Relaxed structures from a DFT study of C (Fd-3m); in shear on (110) along [1-10]

They can include metastable forms, forms that only their symmetry keeps from distorting, and reference structures, such as a clean host or a free molecule. Many lattices were held, and may come from another functional.

The crystal (C), relaxed in r2SCAN with its shear strain held at 1.4% and its other strains free:
{"group": "Fddd", "origin": 2, "cell": {"a": 3.534, "b": 3.559, "c": 3.583}, "sites": [["C", "8a", 0.125, 0.125, 0.125]]}

The crystal (C), relaxed in r2SCAN with its shear strain held at 3.5% and its other strains free:
{"group": "C2/c", "cell": {"a": 3.496, "b": 3.561, "c": 2.515, "beta": 133.97}, "sites": [["C", "4e", 0, 0.125, 0.75]]}

The crystal (C), relaxed in r2SCAN with its shear strain held at 7% and its other strains free:
{"group": "C2/c", "cell": {"a": 3.432, "b": 3.568, "c": 2.511, "beta": 132.87}, "sites": [["C", "4e", 0, 0.125, 0.75]]}

The crystal (C), relaxed in r2SCAN with its shear strain held at 10.5% and its other strains free:
{"group": "C2/c", "cell": {"a": 3.368, "b": 3.58, "c": 2.505, "beta": 131.71}, "sites": [["C", "4e", 0, 0.1251, 0.75]]}

The crystal (C), relaxed in r2SCAN with its shear strain held at 14% and its other strains free:
{"group": "C2/c", "cell": {"a": 3.304, "b": 3.596, "c": 2.497, "beta": 130.48}, "sites": [["C", "4e", 0, 0.1251, 0.75]]}

The crystal (C), relaxed in r2SCAN with its shear strain held at 17.5% and its other strains free:
{"group": "C2/c", "cell": {"a": 3.24, "b": 3.616, "c": 2.487, "beta": 129.18}, "sites": [["C", "4e", 0, 0.1251, 0.75]]}

The crystal (C), relaxed in r2SCAN with its shear strain held at 21% and its other strains free:
{"group": "C2/c", "cell": {"a": 3.177, "b": 3.64, "c": 2.476, "beta": 127.82}, "sites": [["C", "4e", 0, 0.1249, 0.75]]}

The crystal (C), relaxed in r2SCAN with its shear strain held at 24.5% and its other strains free:
{"group": "C2/c", "cell": {"a": 3.115, "b": 3.668, "c": 2.464, "beta": 126.37}, "sites": [["C", "4e", 0, 0.1247, 0.75]]}

The crystal (C), relaxed in r2SCAN with its shear strain held at 28% and its other strains free:
{"group": "C2/c", "cell": {"a": 3.053, "b": 3.704, "c": 2.451, "beta": 124.89}, "sites": [["C", "4e", 0, 0.1243, 0.75]]}

The crystal (C), relaxed in r2SCAN with its shear strain held at 31.5% and its other strains free:
{"group": "C2/c", "cell": {"a": 2.992, "b": 3.744, "c": 2.438, "beta": 123.37}, "sites": [["C", "4e", 0, 0.1237, 0.75]]}

The crystal (C), relaxed in r2SCAN with its shear strain held at 35% and its other strains free:
{"group": "C2/c", "cell": {"a": 2.934, "b": 3.786, "c": 2.426, "beta": 121.79}, "sites": [["C", "4e", 0, 0.1227, 0.75]]}

The crystal (C), relaxed in r2SCAN with its shear strain held at 38.5% and its other strains free:
{"group": "C2/c", "cell": {"a": 2.879, "b": 3.833, "c": 2.415, "beta": 120.16}, "sites": [["C", "4e", 0, 0.1213, 0.75]]}

The crystal (C), relaxed in r2SCAN with its shear strain held at 45.5% and its other strains free:
{"group": "C2/c", "cell": {"a": 2.806, "b": 3.939, "c": 2.399, "beta": 116.55}, "sites": [["C", "4e", 0, 0.1146, 0.75]]}

The crystal (C), relaxed in r2SCAN with its shear strain held at 42% and its other strains free:
{"group": "C2/c", "cell": {"a": 2.837, "b": 3.883, "c": 2.405, "beta": 118.38}, "sites": [["C", "4e", 0, 0.1184, 0.75]]}

The crystal (C), relaxed in r2SCAN with its shear strain held at 40.25% and its other strains free:
{"group": "C2/c", "cell": {"a": 2.859, "b": 3.857, "c": 2.41, "beta": 119.26}, "sites": [["C", "4e", 0, 0.1198, 0.75]]}

The crystal (C), relaxed in PBEsol with its shear strain held at 1.4% and its other strains free:
{"group": "Fddd", "origin": 2, "cell": {"a": 3.529, "b": 3.555, "c": 3.579}, "sites": [["C", "8a", 0.125, 0.125, 0.125]]}

The crystal (C), relaxed in PBEsol with its shear strain held at 3.5% and its other strains free:
{"group": "C2/c", "cell": {"a": 3.492, "b": 3.557, "c": 2.512, "beta": 133.97}, "sites": [["C", "4e", 0, 0.125, 0.75]]}

The crystal (C), relaxed in PBEsol with its shear strain held at 7% and its other strains free:
{"group": "C2/c", "cell": {"a": 3.428, "b": 3.564, "c": 2.508, "beta": 132.88}, "sites": [["C", "4e", 0, 0.1251, 0.75]]}

The crystal (C), relaxed in PBEsol with its shear strain held at 10.5% and its other strains free:
{"group": "C2/c", "cell": {"a": 3.364, "b": 3.575, "c": 2.502, "beta": 131.72}, "sites": [["C", "4e", 0, 0.1251, 0.75]]}

The crystal (C), relaxed in PBEsol with its shear strain held at 14% and its other strains free:
{"group": "C2/c", "cell": {"a": 3.299, "b": 3.591, "c": 2.494, "beta": 130.5}, "sites": [["C", "4e", 0, 0.1252, 0.75]]}

The crystal (C), relaxed in PBEsol with its shear strain held at 17.5% and its other strains free:
{"group": "C2/c", "cell": {"a": 3.234, "b": 3.611, "c": 2.485, "beta": 129.21}, "sites": [["C", "4e", 0, 0.1252, 0.75]]}

The crystal (C), relaxed in PBEsol with its shear strain held at 21% and its other strains free:
{"group": "C2/c", "cell": {"a": 3.17, "b": 3.634, "c": 2.474, "beta": 127.86}, "sites": [["C", "4e", 0, 0.1252, 0.75]]}

The crystal (C), relaxed in PBEsol with its shear strain held at 24.5% and its other strains free:
{"group": "C2/c", "cell": {"a": 3.107, "b": 3.662, "c": 2.461, "beta": 126.44}, "sites": [["C", "4e", 0, 0.1251, 0.75]]}

The crystal (C), relaxed in PBEsol with its shear strain held at 28% and its other strains free:
{"group": "C2/c", "cell": {"a": 3.042, "b": 3.699, "c": 2.448, "beta": 124.98}, "sites": [["C", "4e", 0, 0.1248, 0.75]]}

The crystal (C), relaxed in PBEsol with its shear strain held at 31.5% and its other strains free:
{"group": "C2/c", "cell": {"a": 2.978, "b": 3.739, "c": 2.436, "beta": 123.51}, "sites": [["C", "4e", 0, 0.1244, 0.75]]}

The crystal (C), relaxed in PBEsol with its shear strain held at 35% and its other strains free:
{"group": "C2/c", "cell": {"a": 2.915, "b": 3.781, "c": 2.423, "beta": 121.97}, "sites": [["C", "4e", 0, 0.1238, 0.75]]}

The crystal (C), relaxed in PBEsol with its shear strain held at 38.5% and its other strains free:
{"group": "C2/c", "cell": {"a": 2.857, "b": 3.825, "c": 2.413, "beta": 120.4}, "sites": [["C", "4e", 0, 0.1228, 0.75]]}

The crystal (C), relaxed in PBEsol with its shear strain held at 45.5% and its other strains free:
{"group": "C2/c", "cell": {"a": 2.754, "b": 3.926, "c": 2.394, "beta": 117.01}, "sites": [["C", "4e", 0, 0.1187, 0.75]]}

The crystal (C), relaxed in PBEsol with its shear strain held at 49% and its other strains free:
{"group": "C2/c", "cell": {"a": 2.732, "b": 3.98, "c": 2.39, "beta": 115.1}, "sites": [["C", "4e", 0, 0.1139, 0.75]]}

The crystal (C), relaxed in PBEsol with its shear strain held at 42% and its other strains free:
{"group": "C2/c", "cell": {"a": 2.804, "b": 3.875, "c": 2.403, "beta": 118.71}, "sites": [["C", "4e", 0, 0.1208, 0.75]]}

The crystal (C), relaxed in RPBE with its shear strain held at 1.4% and its other strains free:
{"group": "Fddd", "origin": 2, "cell": {"a": 3.563, "b": 3.588, "c": 3.613}, "sites": [["C", "8a", 0.125, 0.125, 0.125]]}

The crystal (C), relaxed in RPBE with its shear strain held at 3.5% and its other strains free:
{"group": "C2/c", "cell": {"a": 3.525, "b": 3.59, "c": 2.536, "beta": 133.97}, "sites": [["C", "4e", 0, 0.125, 0.75]]}

The crystal (C), relaxed in RPBE with its shear strain held at 7% and its other strains free:
{"group": "C2/c", "cell": {"a": 3.461, "b": 3.598, "c": 2.532, "beta": 132.87}, "sites": [["C", "4e", 0, 0.125, 0.75]]}

The crystal (C), relaxed in RPBE with its shear strain held at 10.5% and its other strains free:
{"group": "C2/c", "cell": {"a": 3.396, "b": 3.609, "c": 2.526, "beta": 131.71}, "sites": [["C", "4e", 0, 0.1251, 0.75]]}

The crystal (C), relaxed in RPBE with its shear strain held at 14% and its other strains free:
{"group": "C2/c", "cell": {"a": 3.331, "b": 3.625, "c": 2.518, "beta": 130.48}, "sites": [["C", "4e", 0, 0.1251, 0.75]]}

The crystal (C), relaxed in RPBE with its shear strain held at 17.5% and its other strains free:
{"group": "C2/c", "cell": {"a": 3.266, "b": 3.645, "c": 2.508, "beta": 129.18}, "sites": [["C", "4e", 0, 0.1251, 0.75]]}

The crystal (C), relaxed in RPBE with its shear strain held at 21% and its other strains free:
{"group": "C2/c", "cell": {"a": 3.202, "b": 3.669, "c": 2.496, "beta": 127.82}, "sites": [["C", "4e", 0, 0.125, 0.75]]}

The crystal (C), relaxed in RPBE with its shear strain held at 24.5% and its other strains free:
{"group": "C2/c", "cell": {"a": 3.14, "b": 3.697, "c": 2.484, "beta": 126.38}, "sites": [["C", "4e", 0, 0.1248, 0.75]]}

The crystal (C), relaxed in RPBE with its shear strain held at 28% and its other strains free:
{"group": "C2/c", "cell": {"a": 3.076, "b": 3.732, "c": 2.47, "beta": 124.89}, "sites": [["C", "4e", 0, 0.1244, 0.75]]}

The crystal (C), relaxed in RPBE with its shear strain held at 31.5% and its other strains free:
{"group": "C2/c", "cell": {"a": 3.014, "b": 3.773, "c": 2.457, "beta": 123.38}, "sites": [["C", "4e", 0, 0.1238, 0.75]]}

The crystal (C), relaxed in RPBE with its shear strain held at 35% and its other strains free:
{"group": "C2/c", "cell": {"a": 2.953, "b": 3.816, "c": 2.445, "beta": 121.81}, "sites": [["C", "4e", 0, 0.1229, 0.75]]}

The crystal (C), relaxed in RPBE with its shear strain held at 45.5% and its other strains free:
{"group": "C2/c", "cell": {"a": 2.819, "b": 3.968, "c": 2.416, "beta": 116.6}, "sites": [["C", "4e", 0, 0.1152, 0.75]]}

The crystal (C), relaxed in RPBE with its shear strain held at 42% and its other strains free:
{"group": "C2/c", "cell": {"a": 2.853, "b": 3.911, "c": 2.423, "beta": 118.41}, "sites": [["C", "4e", 0, 0.1189, 0.75]]}

The crystal (C), relaxed in RPBE with its shear strain held at 38.5% and its other strains free:
{"group": "C2/c", "cell": {"a": 2.9, "b": 3.861, "c": 2.433, "beta": 120.15}, "sites": [["C", "4e", 0, 0.1213, 0.75]]}
